Relaxed structures from a DFT study of Co on W's site in free-standing monolayer 2H-WSe2

They can include metastable forms and reference structures, such as a clean host or a free molecule. Learned potentials proposed many of the starting structures, and made any amorphous part.

A slab (CoSe72W35, net moment 3 μB), relaxed in HSE06:
108
Lattice="19.7233 0 0 -9.8616 17.0809 0 0 0 19" pbc="T T F"
Se 6.56 1.89 7.839
Se 9.854 1.895 7.837
Se 13.145 1.897 7.841
Se 16.436 1.913 7.845
Se 4.919 4.734 7.84
Se 8.209 4.736 7.84
Se 11.499 4.739 7.839
Se -1.656 4.8 7.821
Se 1.638 4.78 7.831
Se 14.786 4.753 7.837
Se -3.29 7.607 7.835
Se 0.001 7.613 7.837
Se 3.289 7.6 7.837
Se 6.57 7.581 7.837
Se 9.857 7.58 7.839
Se 13.147 7.586 7.837
Se -4.922 10.429 7.836
Se -1.636 10.444 7.836
Se 1.649 10.446 7.836
Se 4.935 10.437 7.838
Se 8.215 10.424 7.841
Se 11.512 10.419 7.837
Se -6.539 13.248 7.82
Se -3.273 13.277 7.838
Se 0.008 13.287 7.836
Se 3.294 13.287 7.844
Se 6.569 13.28 7.817
Se 9.87 13.255 7.84
Se -4.916 16.109 7.83
Se -1.64 16.129 7.839
Se 1.648 16.134 7.839
Se 4.931 16.122 7.816
Se 3.247 1.88 7.852
Se -0.034 1.956 7.866
Se -8.219 16.077 7.884
Se 8.297 16.164 7.945
W 9.863 0 9.5
W 16.374 0.011 9.5
W 4.911 2.833 9.5
W 8.207 2.837 9.5
W 11.497 2.842 9.5
W -1.675 2.939 9.499
W 1.621 2.903 9.5
W 14.785 2.857 9.5
W -3.296 5.719 9.5
W -0.007 5.72 9.5
W 3.284 5.705 9.5
W 6.564 5.685 9.5
W 9.855 5.684 9.5
W 13.143 5.692 9.5
W -4.932 8.539 9.5
W 4.933 8.54 9.5
W 8.212 8.526 9.5
W 11.504 8.527 9.5
W -1.644 8.553 9.5
W 1.647 8.553 9.5
W -6.561 11.367 9.5
W -3.28 11.382 9.5
W 0.007 11.392 9.5
W 3.293 11.386 9.5
W 6.574 11.391 9.5
W 9.868 11.361 9.5
W -8.169 14.147 9.5
W -4.919 14.215 9.5
W -1.634 14.231 9.5
W 1.646 14.237 9.5
W 4.946 14.239 9.5
W 8.204 14.155 9.5
Co -9.777 17.043 9.501
W -6.55 17.036 9.5
W -3.288 17.072 9.5
W 3.298 17.074 9.5
Se 3.247 1.88 11.148
Se -0.034 1.955 11.132
Se -8.218 16.076 11.117
Se 8.297 16.163 11.055
Se 6.56 1.89 11.161
Se 9.854 1.895 11.163
Se 13.145 1.897 11.159
Se 16.436 1.913 11.154
Se 4.919 4.734 11.16
Se 8.209 4.736 11.161
Se 11.499 4.739 11.161
Se -1.656 4.8 11.178
Se 1.638 4.78 11.169
Se 14.786 4.753 11.163
Se -3.29 7.607 11.165
Se 0.001 7.612 11.163
Se 3.289 7.6 11.163
Se 6.569 7.581 11.163
Se 9.857 7.58 11.162
Se 13.147 7.586 11.163
Se -4.922 10.429 11.165
Se -1.636 10.444 11.164
Se 1.649 10.446 11.164
Se 4.935 10.437 11.162
Se 8.215 10.424 11.16
Se 11.512 10.418 11.163
Se -6.539 13.247 11.181
Se -3.273 13.277 11.163
Se 0.008 13.287 11.164
Se 3.294 13.287 11.157
Se 6.568 13.28 11.183
Se 9.87 13.255 11.161
Se -4.916 16.109 11.17
Se -1.64 16.129 11.162
Se 1.648 16.134 11.161
Se 4.931 16.123 11.184

A slab (CoSe72W35, charge -2, net moment 5 μB), relaxed in HSE06:
108
Lattice="19.7233 0 0 -9.8616 17.0809 0 0 0 19" pbc="T T F"
Se 6.568 1.893 7.841
Se 9.86 1.896 7.84
Se 13.149 1.895 7.84
Se 16.445 1.892 7.848
Se 4.923 4.741 7.841
Se 8.214 4.741 7.842
Se 11.506 4.743 7.841
Se 14.796 4.745 7.842
Se -1.645 4.776 7.829
Se 1.645 4.793 7.819
Se -3.287 7.601 7.836
Se -0.001 7.609 7.838
Se 3.288 7.604 7.838
Se 6.572 7.589 7.84
Se 9.861 7.59 7.84
Se 13.15 7.591 7.84
Se -4.924 10.435 7.836
Se -1.64 10.441 7.836
Se 1.643 10.443 7.836
Se 4.926 10.437 7.836
Se 8.215 10.436 7.841
Se 11.508 10.438 7.842
Se -6.554 13.271 7.832
Se -3.275 13.276 7.838
Se 0.003 13.282 7.836
Se 3.282 13.281 7.838
Se 6.56 13.272 7.833
Se 9.862 13.286 7.841
Se -4.891 16.11 7.819
Se -1.633 16.126 7.838
Se 1.64 16.127 7.836
Se 4.909 16.122 7.83
Se 0.006 1.947 7.862
Se 3.256 1.879 7.869
Se -8.179 16.115 7.863
Se 8.193 16.117 7.86
W 4.926 2.843 9.5
W 8.215 2.841 9.5
W 11.503 2.844 9.499
W 14.792 2.844 9.499
W -1.671 2.908 9.5
W 1.636 2.942 9.5
W -3.284 5.713 9.5
W 0.004 5.719 9.5
W 3.284 5.714 9.5
W 6.569 5.692 9.5
W 9.86 5.692 9.5
W 13.15 5.694 9.5
W -4.928 8.543 9.5
W 4.93 8.545 9.5
W 8.216 8.537 9.5
W 11.507 8.538 9.5
W -1.645 8.551 9.5
W 1.644 8.553 9.5
W -6.557 11.38 9.5
W -3.28 11.381 9.5
W 0.002 11.389 9.5
W 3.283 11.385 9.499
W 6.561 11.38 9.499
W 9.859 11.385 9.499
W -4.909 14.226 9.5
W -1.634 14.228 9.5
W 1.64 14.23 9.499
W 4.919 14.228 9.499
W 8.195 14.196 9.499
W 11.529 14.178 9.5
W -6.501 17.024 9.5
W -3.273 17.068 9.5
W 0.003 17.077 9.499
W 3.275 17.071 9.499
W 6.529 17.063 9.499
Co 9.839 17.068 9.5
Se 0.005 1.947 11.137
Se 3.256 1.879 11.131
Se -8.179 16.115 11.136
Se 8.193 16.117 11.139
Se 6.568 1.892 11.159
Se 9.86 1.896 11.159
Se 13.149 1.895 11.158
Se 16.445 1.892 11.151
Se 4.923 4.741 11.159
Se 8.214 4.741 11.158
Se 11.506 4.743 11.158
Se 14.796 4.745 11.157
Se -1.645 4.776 11.171
Se 1.645 4.793 11.181
Se -3.287 7.601 11.163
Se -0.001 7.609 11.161
Se 3.288 7.604 11.162
Se 6.572 7.59 11.16
Se 9.861 7.59 11.159
Se 13.15 7.591 11.159
Se -4.924 10.435 11.163
Se -1.639 10.441 11.163
Se 1.643 10.443 11.163
Se 4.926 10.437 11.163
Se 8.215 10.436 11.158
Se 11.508 10.438 11.157
Se -6.554 13.271 11.167
Se -3.275 13.276 11.161
Se 0.003 13.282 11.163
Se 3.282 13.281 11.161
Se 6.56 13.272 11.166
Se 9.861 13.286 11.158
Se -4.891 16.109 11.181
Se -1.633 16.126 11.161
Se 1.64 16.127 11.162
Se 4.909 16.122 11.169

A slab (CoSe72W35, charge +2, net moment 1 μB), relaxed in rev-vdW-DF2:
108
Lattice="19.8263 0 0 -9.9132 17.1701 0 0 0 19" pbc="T T F"
Se 3.293 1.908 7.813
Se 6.604 1.909 7.82
Se 9.913 1.908 7.813
Se 13.222 1.909 7.819
Se 16.533 1.908 7.813
Se -1.65 4.805 7.802
Se 1.651 4.806 7.802
Se 4.957 4.771 7.816
Se 8.261 4.764 7.818
Se 11.566 4.765 7.818
Se 14.869 4.77 7.816
Se -3.308 7.638 7.819
Se 0 7.65 7.818
Se 3.308 7.638 7.819
Se 6.608 7.623 7.814
Se 9.913 7.62 7.816
Se 13.218 7.623 7.814
Se -4.961 10.492 7.818
Se -1.654 10.501 7.817
Se 1.654 10.501 7.817
Se 4.961 10.492 7.818
Se 8.257 10.472 7.818
Se 11.57 10.472 7.818
Se -6.601 13.348 7.79
Se 6.601 13.347 7.79
Se 9.913 13.31 7.799
Se -3.309 13.358 7.824
Se 0 13.361 7.816
Se 3.309 13.358 7.823
Se -4.967 16.207 7.801
Se -1.658 16.222 7.821
Se 1.659 16.222 7.821
Se 4.968 16.207 7.802
Se 0 1.908 7.895
Se -8.362 16.24 7.942
Se 8.363 16.24 7.941
W 3.333 0.005 9.5
W 6.587 0.001 9.501
W 9.913 0.009 9.501
W 13.239 0.001 9.501
W 16.495 0.004 9.5
Co 0 0.14 9.5
W -1.671 2.921 9.501
W 1.671 2.922 9.5
W 4.946 2.863 9.501
W 8.262 2.857 9.501
W 11.565 2.857 9.501
W 14.881 2.863 9.501
W -3.306 5.725 9.501
W 0 5.739 9.501
W 3.307 5.725 9.501
W 6.607 5.72 9.501
W 9.913 5.717 9.501
W 13.22 5.719 9.501
W -1.655 8.594 9.501
W 1.655 8.594 9.501
W 4.964 8.583 9.501
W 8.259 8.569 9.501
W 11.568 8.569 9.501
W 14.862 8.583 9.501
W -3.31 11.446 9.501
W 3.31 11.446 9.501
W 9.913 11.423 9.5
W -6.614 11.453 9.5
W 0 11.455 9.501
W 6.614 11.452 9.5
W 8.26 14.208 9.5
W 11.566 14.207 9.499
W -4.979 14.314 9.5
W -1.652 14.314 9.501
W 1.652 14.314 9.501
W 4.978 14.313 9.5
Se 0 1.907 11.105
Se -8.362 16.239 11.058
Se 8.363 16.239 11.058
Se 3.293 1.907 11.188
Se 6.604 1.909 11.182
Se 9.913 1.908 11.189
Se 13.222 1.909 11.182
Se 16.533 1.907 11.188
Se -1.65 4.805 11.2
Se 1.651 4.805 11.2
Se 4.957 4.77 11.186
Se 8.261 4.764 11.184
Se 11.566 4.765 11.184
Se 14.869 4.77 11.186
Se -3.308 7.638 11.184
Se 0 7.65 11.185
Se 3.308 7.638 11.183
Se 6.609 7.623 11.188
Se 9.913 7.62 11.186
Se 13.218 7.623 11.188
Se -4.962 10.492 11.183
Se -1.654 10.501 11.185
Se 1.654 10.501 11.185
Se 4.962 10.492 11.183
Se 8.257 10.473 11.183
Se 11.57 10.473 11.183
Se -6.602 13.348 11.21
Se 6.601 13.348 11.21
Se 9.913 13.31 11.201
Se -3.31 13.358 11.178
Se 0 13.361 11.186
Se 3.309 13.358 11.178
Se -4.968 16.207 11.2
Se -1.659 16.223 11.18
Se 1.659 16.222 11.18
Se 4.968 16.207 11.199

A slab (CoSe72W35, charge +1, net moment 2 μB), relaxed in rev-vdW-DF2:
108
Lattice="19.8263 0 0 -9.9132 17.1701 0 0 0 19" pbc="T T F"
Se 3.286 1.897 7.821
Se 6.602 1.905 7.818
Se 9.908 1.907 7.815
Se 13.208 1.909 7.819
Se 16.501 1.924 7.805
Se -1.652 4.794 7.796
Se 1.643 4.787 7.801
Se 4.951 4.765 7.818
Se 8.256 4.766 7.818
Se 11.559 4.768 7.818
Se 14.861 4.777 7.819
Se -3.308 7.633 7.818
Se 0 7.639 7.821
Se 3.306 7.632 7.819
Se 6.606 7.626 7.815
Se 9.91 7.626 7.817
Se 13.215 7.629 7.815
Se -4.956 10.488 7.818
Se -1.649 10.494 7.817
Se 1.657 10.497 7.817
Se 4.963 10.496 7.82
Se 8.257 10.483 7.819
Se 11.568 10.481 7.819
Se -6.588 13.342 7.795
Se -3.297 13.35 7.821
Se 9.917 13.327 7.805
Se 0.006 13.356 7.817
Se 3.314 13.36 7.825
Se 6.612 13.364 7.798
Se -4.946 16.199 7.801
Se -1.65 16.217 7.819
Se 1.659 16.22 7.82
Se 4.967 16.213 7.798
Se -0.021 1.875 7.91
Se -8.299 16.214 7.909
Se 8.388 16.289 7.965
W 9.915 0.004 9.5
W 16.469 0.038 9.501
Co 0.129 0.073 9.5
W 1.654 2.909 9.499
W 4.946 2.855 9.499
W 8.255 2.857 9.5
W 11.556 2.861 9.5
W 14.859 2.868 9.501
W 18.101 2.923 9.5
W -3.302 5.724 9.5
W -0.003 5.724 9.5
W 3.297 5.719 9.5
W 6.603 5.72 9.5
W 9.908 5.72 9.5
W 13.211 5.726 9.5
W -1.656 8.589 9.5
W 1.656 8.59 9.5
W 4.961 8.584 9.5
W 8.256 8.577 9.5
W 11.565 8.577 9.5
W 14.865 8.582 9.5
W -6.606 11.448 9.5
W -3.303 11.441 9.5
W 0.004 11.449 9.5
W 3.31 11.447 9.5
W 9.913 11.433 9.5
W 6.614 11.461 9.5
W 8.268 14.242 9.501
W 11.582 14.214 9.5
W -4.958 14.305 9.5
W -1.646 14.309 9.5
W 1.655 14.313 9.5
W 4.979 14.321 9.501
W -6.568 17.148 9.499
W -3.312 17.166 9.499
W 3.32 17.168 9.5
Se 8.388 16.289 11.035
Se -0.02 1.875 11.089
Se -8.299 16.214 11.089
Se 3.286 1.897 11.178
Se 6.602 1.905 11.181
Se 9.907 1.907 11.184
Se 13.207 1.909 11.181
Se 16.501 1.925 11.196
Se -1.652 4.794 11.205
Se 1.643 4.787 11.198
Se 4.951 4.764 11.181
Se 8.255 4.766 11.181
Se 11.559 4.768 11.183
Se 14.861 4.777 11.182
Se -3.307 7.633 11.182
Se 0 7.639 11.179
Se 3.306 7.632 11.18
Se 6.606 7.626 11.184
Se 9.91 7.626 11.183
Se 13.215 7.629 11.185
Se -4.956 10.489 11.182
Se -1.649 10.494 11.183
Se 1.657 10.497 11.183
Se 4.963 10.496 11.181
Se 8.257 10.483 11.181
Se 11.568 10.481 11.181
Se -6.587 13.342 11.204
Se 9.918 13.327 11.196
Se -3.297 13.35 11.179
Se 0.006 13.356 11.183
Se 3.313 13.359 11.176
Se 6.612 13.364 11.203
Se -4.946 16.199 11.198
Se -1.651 16.217 11.18
Se 1.658 16.22 11.18
Se 4.967 16.213 11.203

A slab (CoSe72W35, net moment 3 μB), relaxed in rev-vdW-DF2:
108
Lattice="19.8263 0 0 -9.9132 17.1701 0 0 0 19" pbc="T T F"
Se 3.312 1.917 7.813
Se 6.613 1.908 7.82
Se 9.913 1.909 7.818
Se 13.214 1.908 7.82
Se 16.515 1.916 7.813
Se -1.649 4.77 7.808
Se 1.649 4.77 7.808
Se 4.958 4.774 7.821
Se 8.262 4.772 7.819
Se 11.565 4.772 7.819
Se 14.869 4.774 7.82
Se -3.304 7.63 7.819
Se 0 7.628 7.824
Se 3.304 7.63 7.819
Se 6.609 7.634 7.818
Se 9.913 7.634 7.82
Se 13.217 7.634 7.818
Se -4.955 10.492 7.82
Se -1.651 10.49 7.817
Se 1.65 10.49 7.818
Se 4.954 10.491 7.82
Se 8.261 10.497 7.819
Se 11.565 10.497 7.819
Se -6.592 13.35 7.805
Se 6.592 13.349 7.805
Se -3.298 13.352 7.82
Se 0 13.353 7.818
Se 3.298 13.351 7.82
Se 9.913 13.37 7.827
Se -4.942 16.205 7.803
Se -1.65 16.217 7.819
Se 1.65 16.217 7.818
Se 4.942 16.205 7.803
Se 0 1.831 7.903
Se -8.275 16.236 7.884
Se 8.275 16.235 7.883
W 3.369 0.023 9.5
W 9.913 0.002 9.5
W 16.457 0.022 9.5
W 1.688 2.887 9.502
W 4.961 2.865 9.501
W 8.264 2.863 9.5
W 11.563 2.863 9.5
W 14.866 2.865 9.5
W 18.14 2.887 9.502
W -3.298 5.724 9.501
W 0 5.713 9.501
W 3.298 5.724 9.501
W 6.611 5.728 9.5
W 9.913 5.725 9.5
W 13.216 5.728 9.5
W -4.957 8.584 9.5
W -1.654 8.585 9.5
W 1.654 8.585 9.5
W 4.957 8.584 9.5
W 8.26 8.589 9.5
W 11.567 8.589 9.5
W -3.301 11.444 9.5
W 0 11.445 9.5
W 3.301 11.443 9.5
W 6.606 11.45 9.5
W -6.607 11.451 9.5
W 9.913 11.451 9.5
W -8.219 14.294 9.499
W -4.953 14.306 9.5
W -1.648 14.309 9.5
W 1.648 14.309 9.5
W 4.953 14.305 9.5
W 8.219 14.293 9.499
Co 9.914 16.868 9.497
W -3.304 17.165 9.5
W 3.304 17.165 9.5
Se 0 1.834 11.102
Se -8.277 16.237 11.114
Se 8.277 16.236 11.114
Se 3.313 1.916 11.189
Se 6.614 1.908 11.181
Se 9.914 1.909 11.183
Se 13.213 1.908 11.181
Se 16.514 1.915 11.188
Se -1.649 4.771 11.195
Se 1.649 4.771 11.195
Se 4.959 4.775 11.181
Se 8.262 4.772 11.181
Se 11.565 4.772 11.181
Se 14.868 4.774 11.181
Se -3.304 7.63 11.182
Se 0 7.628 11.178
Se 3.304 7.63 11.182
Se 6.61 7.634 11.183
Se 9.913 7.634 11.18
Se 13.217 7.634 11.182
Se -4.955 10.492 11.18
Se -1.651 10.491 11.183
Se 1.65 10.491 11.183
Se 4.955 10.491 11.18
Se 8.261 10.497 11.18
Se 11.565 10.498 11.181
Se 6.592 13.349 11.194
Se -6.593 13.35 11.194
Se -3.298 13.352 11.18
Se 0 13.353 11.182
Se 3.298 13.351 11.18
Se 9.913 13.37 11.171
Se -4.942 16.205 11.197
Se -1.65 16.217 11.182
Se 1.65 16.217 11.182
Se 4.942 16.204 11.197

A slab (CoSe72W35, charge -1, net moment 4 μB), relaxed in rev-vdW-DF2:
108
Lattice="19.8263 0 0 -9.9132 17.1701 0 0 0 19" pbc="T T F"
Se -0.025 1.936 7.84
Se 3.258 1.881 7.843
Se 6.591 1.9 7.821
Se 9.905 1.905 7.82
Se 13.213 1.907 7.821
Se 16.514 1.916 7.816
Se -1.66 4.798 7.808
Se 1.644 4.793 7.812
Se 4.941 4.758 7.822
Se 8.25 4.764 7.823
Se 11.559 4.767 7.82
Se 14.865 4.775 7.819
Se -3.306 7.64 7.816
Se -0.001 7.644 7.819
Se 3.303 7.638 7.82
Se 6.602 7.626 7.821
Se 9.908 7.628 7.821
Se 13.215 7.63 7.82
Se -4.951 10.488 7.817
Se -1.647 10.496 7.819
Se 1.656 10.499 7.818
Se 4.959 10.497 7.82
Se 8.258 10.489 7.823
Se 11.568 10.486 7.821
Se -6.589 13.334 7.811
Se -3.295 13.347 7.819
Se 9.917 13.341 7.816
Se 0.007 13.355 7.818
Se 3.313 13.359 7.823
Se 6.617 13.363 7.813
Se -8.246 16.177 7.836
Se -4.941 16.197 7.813
Se -1.648 16.211 7.82
Se 1.657 16.216 7.819
Se 4.967 16.218 7.812
Se 8.328 16.256 7.879
W 16.501 0.02 9.5
Co 0.132 0.076 9.5
W 4.935 2.849 9.501
W 1.603 2.904 9.5
W 8.249 2.853 9.5
W 11.557 2.859 9.5
W 14.863 2.867 9.499
W 18.129 2.912 9.5
W -3.308 5.74 9.499
W -0.005 5.74 9.5
W 3.298 5.731 9.501
W 6.595 5.717 9.501
W 9.906 5.719 9.5
W 13.212 5.724 9.5
W -4.957 8.585 9.5
W -1.654 8.592 9.5
W 1.651 8.594 9.5
W 4.955 8.588 9.501
W 8.254 8.579 9.501
W 11.563 8.58 9.501
W -6.596 11.436 9.501
W -3.299 11.441 9.501
W 0.005 11.45 9.5
W 3.307 11.448 9.501
W 9.915 11.438 9.502
W 6.606 11.454 9.501
W 11.584 14.245 9.501
W -4.945 14.296 9.501
W -1.645 14.303 9.5
W 1.655 14.31 9.5
W 4.968 14.315 9.5
W 8.272 14.28 9.501
W -6.597 17.106 9.501
W -3.301 17.161 9.501
W 0.002 17.168 9.5
W 3.309 17.164 9.5
Se 8.327 16.256 11.122
Se -0.027 1.94 11.165
Se 3.258 1.881 11.159
Se 6.591 1.9 11.18
Se 9.906 1.905 11.18
Se 13.213 1.907 11.178
Se 16.513 1.916 11.184
Se -1.661 4.798 11.192
Se 1.644 4.792 11.189
Se 4.941 4.758 11.18
Se 8.251 4.763 11.179
Se 11.559 4.767 11.18
Se 14.865 4.775 11.18
Se -3.306 7.639 11.184
Se -0.002 7.643 11.181
Se 3.302 7.638 11.181
Se 6.602 7.626 11.181
Se 9.908 7.627 11.181
Se 13.215 7.629 11.181
Se -4.95 10.487 11.184
Se -1.647 10.496 11.182
Se 1.656 10.499 11.183
Se 4.959 10.497 11.182
Se 8.257 10.489 11.18
Se 11.568 10.486 11.182
Se -6.589 13.335 11.192
Se -3.294 13.347 11.182
Se 9.917 13.342 11.186
Se 0.007 13.355 11.183
Se 3.312 13.359 11.178
Se 6.617 13.363 11.188
Se -8.249 16.181 11.162
Se -4.94 16.198 11.189
Se -1.647 16.212 11.181
Se 1.657 16.216 11.181
Se 4.966 16.218 11.188

A slab (CoSe72W35, charge -2, net moment 5 μB), relaxed in rev-vdW-DF2:
108
Lattice="19.8263 0 0 -9.9132 17.1701 0 0 0 19" pbc="T T F"
Se 3.294 1.902 7.827
Se 6.606 1.904 7.82
Se 9.914 1.905 7.819
Se 13.221 1.904 7.821
Se 16.534 1.9 7.829
Se -1.649 4.788 7.806
Se 1.649 4.788 7.806
Se 4.952 4.769 7.82
Se 8.259 4.769 7.821
Se 11.568 4.768 7.821
Se 14.875 4.768 7.821
Se -3.302 7.636 7.818
Se 0 7.639 7.819
Se 3.302 7.636 7.817
Se 6.606 7.633 7.82
Se 9.913 7.634 7.821
Se 13.22 7.633 7.82
Se -4.952 10.493 7.817
Se -1.65 10.495 7.816
Se 1.65 10.495 7.816
Se 4.952 10.493 7.818
Se 8.258 10.498 7.822
Se 11.567 10.498 7.822
Se -6.593 13.349 7.807
Se 6.593 13.35 7.809
Se -3.298 13.351 7.819
Se 0 13.352 7.816
Se 3.298 13.351 7.82
Se 9.913 13.367 7.827
Se -4.942 16.205 7.805
Se -1.649 16.212 7.817
Se 1.649 16.212 7.818
Se 4.942 16.205 7.806
Se 0 1.912 7.854
Se -8.257 16.215 7.855
Se 8.257 16.215 7.856
Co 0 -0.001 9.501
W -1.666 2.911 9.5
W 1.668 2.91 9.5
W 4.954 2.86 9.498
W 8.262 2.858 9.498
W 11.566 2.858 9.499
W 14.873 2.86 9.5
W -3.297 5.734 9.499
W 0 5.735 9.499
W 3.297 5.734 9.499
W 6.605 5.725 9.498
W 9.913 5.724 9.498
W 13.221 5.725 9.499
W -4.953 8.588 9.499
W -1.652 8.592 9.499
W 1.652 8.592 9.499
W 4.953 8.588 9.499
W 8.258 8.587 9.499
W 11.568 8.587 9.499
W -6.595 11.449 9.499
W -3.298 11.444 9.499
W 0 11.447 9.499
W 3.298 11.444 9.499
W 6.595 11.448 9.5
W 9.912 11.451 9.5
W -8.229 14.272 9.5
W -4.947 14.304 9.499
W -1.646 14.305 9.499
W 1.646 14.305 9.499
W 4.947 14.304 9.5
W 8.23 14.272 9.501
W -6.559 17.159 9.499
W -3.299 17.158 9.499
W 0 17.167 9.499
W 3.299 17.158 9.5
W 6.559 17.157 9.501
Se 0 1.913 11.146
Se -8.256 16.215 11.146
Se 8.257 16.215 11.148
Se 3.295 1.903 11.171
Se 6.606 1.904 11.177
Se 9.913 1.905 11.178
Se 13.221 1.904 11.178
Se 16.534 1.901 11.171
Se -1.649 4.789 11.193
Se 1.65 4.788 11.192
Se 4.952 4.769 11.177
Se 8.259 4.768 11.176
Se 11.568 4.769 11.176
Se 14.875 4.769 11.177
Se -3.302 7.636 11.18
Se 0 7.639 11.179
Se 3.302 7.636 11.18
Se 6.606 7.633 11.178
Se 9.913 7.634 11.177
Se 13.22 7.633 11.178
Se -4.952 10.493 11.18
Se -1.65 10.495 11.181
Se 1.649 10.494 11.181
Se 4.951 10.492 11.181
Se 8.258 10.497 11.178
Se 11.568 10.498 11.177
Se -6.592 13.349 11.192
Se 6.592 13.349 11.192
Se -3.297 13.351 11.179
Se 0 13.352 11.182
Se 3.297 13.35 11.18
Se 9.913 13.366 11.175
Se -4.942 16.205 11.193
Se -1.649 16.212 11.18
Se 1.648 16.212 11.18
Se 4.941 16.205 11.195
